Relaxed surfaces of Ni4SiP (P-6)

Miller indices refer to the conventional cell with roughly a = 5.9 Å, c = 6.6 Å. A slab's termination, or an adsorbate's site, needn't be the most stable one. Unless it was free, the lattice is the bulk crystal's, which may come from another functional.

A (10-11) slab (24 Ni, 6 P and 6 Si atoms), relaxed in RPBE with the first 17 atoms held:
36
Lattice="5.9838 0 0 2.9919 8.4618 0 0 0 21.5411" pbc="T T F"
P 2.992 7.674 9.114
Ni 5.159 7.448 9.45
Ni 5.25 3.097 9.493
Ni 3.59 5.284 9.457
Si 5.984 5.288 9.451
Si 2.992 2.916 9.798
Ni 4.136 0.734 9.869
Ni 7.542 6.669 10.454
Ni 7.187 4.021 11.087
P 5.984 1.845 11.153
Ni 2.167 1.576 11.456
Ni 3.626 7.908 11.531
P 5.984 7.932 11.499
Ni 5.25 5.795 11.583
Si 2.992 5.545 11.835
Ni 4.182 3.387 11.905
Ni 4.55 0.798 12.461
P 2.989 5.077 7.085
Ni 4.031 7.081 7.279
P 5.875 2.561 7.356
Ni 5.117 4.663 7.402
Ni 5.239 0.474 7.472
Si 3.001 0.116 7.575
Ni 3.609 2.417 7.643
Ni 7.328 6.506 7.884
Ni 1.517 3.917 8.254
Ni 1.316 1.36 8.771
Ni 7.274 6.716 13.058
Ni 6.533 2.26 13.333
P 6.011 4.723 13.44
Ni 5.234 8.431 13.534
Si 2.905 2.15 13.641
Ni 2.162 4.302 13.572
Ni 4.036 6.071 13.794
Si 3.002 8.175 13.86
Ni 4.447 3.604 14.402

A (10-11) slab (24 Ni, 6 P and 6 Si atoms), relaxed in RPBE with the first 20 atoms held:
36
Lattice="5.9838 0 0 2.9919 8.4618 0 0 0 21.5411" pbc="T T F"
P 2.989 5.077 5.835
Ni 4.031 7.081 6.029
P 5.875 2.561 6.106
Ni 5.239 0.474 6.222
Ni 5.117 4.663 6.152
Si 3.001 0.116 6.325
Ni 3.609 2.417 6.393
Ni 7.328 6.506 6.634
Ni 1.517 3.917 7.004
Ni 1.316 1.36 7.521
P 2.992 7.674 7.864
Ni 5.25 3.097 8.243
Ni 3.59 5.284 8.207
Si 5.984 5.288 8.201
Ni 5.159 7.448 8.2
Si 2.992 2.916 8.548
Ni 4.136 0.734 8.619
Ni 7.542 6.669 9.204
Ni 7.187 4.021 9.837
P 5.984 1.845 9.903
Ni 2.17 1.57 10.146
Ni 3.595 7.98 10.144
Ni 5.279 5.802 10.336
P 6.004 7.953 10.27
Ni 4.106 3.419 10.559
Si 2.977 5.543 10.6
Ni 4.491 0.884 11.303
Ni 7.273 6.754 11.807
Ni 6.524 2.291 12.055
P 6.006 4.789 12.222
Ni 5.197 8.44 12.263
Si 2.831 2.18 12.367
Ni 2.145 4.338 12.358
Ni 4.032 6.071 12.549
Si 2.993 8.185 12.572
Ni 4.466 3.55 13.061

A (10-11) slab (24 Ni, 6 P and 6 Si atoms), relaxed in RPBE with the first 19 atoms held:
36
Lattice="5.9838 0 0 2.9919 8.4618 0 0 0 21.5411" pbc="T T F"
Ni 4.447 3.604 5.889
Si 3.002 8.175 6.431
Ni 4.036 6.071 6.497
Si 2.905 2.15 6.65
Ni 2.162 4.302 6.719
Ni 5.234 8.431 6.757
P 6.011 4.723 6.851
Ni 6.533 2.26 6.958
Ni 7.274 6.716 7.233
Ni 4.55 0.798 7.83
Ni 4.182 3.387 8.386
Si 2.992 5.545 8.456
Ni 5.25 5.795 8.708
Ni 2.167 1.576 8.835
Ni 3.626 7.908 8.76
P 5.984 7.932 8.792
P 5.984 1.845 9.138
Ni 7.187 4.021 9.204
Ni 7.542 6.669 9.837
Ni 4.108 0.744 10.428
Si 2.944 2.921 10.501
Ni 5.287 3.063 10.779
Ni 3.595 5.21 10.783
Ni 5.203 7.431 10.814
Si 6.016 5.26 10.89
P 2.973 7.766 11.143
Ni 1.321 1.329 11.558
Ni 1.517 3.899 12.082
Ni 7.364 6.509 12.398
Ni 3.611 2.406 12.633
Si 3.006 0.093 12.717
Ni 5.232 0.474 12.848
Ni 5.109 4.648 12.898
P 5.867 2.553 12.953
Ni 4.016 7.085 12.95
P 2.998 5.086 13.199

A (10-11) slab with H added as an adsorbate (1 H, 24 Ni, 6 P and 6 Si atoms), relaxed in RPBE with the first 20 atoms held:
37
Lattice="5.9838 0 0 2.9919 8.4618 0 0 0 21.5411" pbc="T T F"
P 2.989 5.077 5.835
Ni 4.031 7.081 6.029
P 5.875 2.561 6.106
Ni 5.239 0.474 6.222
Ni 5.117 4.663 6.152
Si 3.001 0.116 6.325
Ni 3.609 2.417 6.393
Ni 7.328 6.506 6.634
Ni 1.517 3.917 7.004
Ni 1.316 1.36 7.521
P 2.992 7.674 7.864
Ni 5.25 3.097 8.243
Ni 3.59 5.284 8.207
Si 5.984 5.288 8.201
Ni 5.159 7.448 8.2
Si 2.992 2.916 8.548
Ni 4.136 0.734 8.619
Ni 7.542 6.669 9.204
Ni 7.187 4.021 9.837
P 5.984 1.845 9.903
Ni 2.168 1.571 10.147
Ni 3.583 7.988 10.139
Ni 5.259 5.812 10.338
P 6.01 7.96 10.262
Ni 4.119 3.407 10.543
Si 2.969 5.543 10.623
Ni 4.497 0.896 11.334
Ni 7.243 6.755 11.793
Ni 6.515 2.373 12.026
P 6.016 4.749 12.166
Ni 5.173 8.437 12.243
Si 2.818 2.183 12.351
Ni 2.159 4.359 12.45
Ni 4.047 6.061 12.61
Si 2.982 8.149 12.576
Ni 4.465 3.54 13.074
H 3.429 4.767 13.592

A (10-11) slab with H added as an adsorbate (1 H, 24 Ni, 6 P and 6 Si atoms), relaxed in RPBE with the first 20 atoms held:
37
Lattice="5.9838 0 0 2.9919 8.4618 0 0 0 21.5411" pbc="T T F"
P 2.989 5.077 5.835
Ni 4.031 7.081 6.029
P 5.875 2.561 6.106
Ni 5.239 0.474 6.222
Ni 5.117 4.663 6.152
Si 3.001 0.116 6.325
Ni 3.609 2.417 6.393
Ni 7.328 6.506 6.634
Ni 1.517 3.917 7.004
Ni 1.316 1.36 7.521
P 2.992 7.674 7.864
Ni 5.25 3.097 8.243
Ni 3.59 5.284 8.207
Si 5.984 5.288 8.201
Ni 5.159 7.448 8.2
Si 2.992 2.916 8.548
Ni 4.136 0.734 8.619
Ni 7.542 6.669 9.204
Ni 7.187 4.021 9.837
P 5.984 1.845 9.903
Ni 2.166 1.568 10.171
Ni 3.59 7.973 10.214
P 6.019 7.978 10.259
Ni 4.008 3.467 10.469
Ni 5.305 5.81 10.474
Si 2.955 5.515 10.621
Ni 4.496 1.006 11.3
Ni 7.445 6.955 11.766
Ni 6.691 2.086 12.181
Si 2.964 2.413 12.34
Ni 1.763 4.47 12.345
Ni 5.323 8.411 12.322
Ni 4.979 3.818 12.644
Ni 3.809 6.23 12.6
Si 3.062 8.374 12.635
P 5.922 5.815 12.832
H 6.019 2.859 13.413
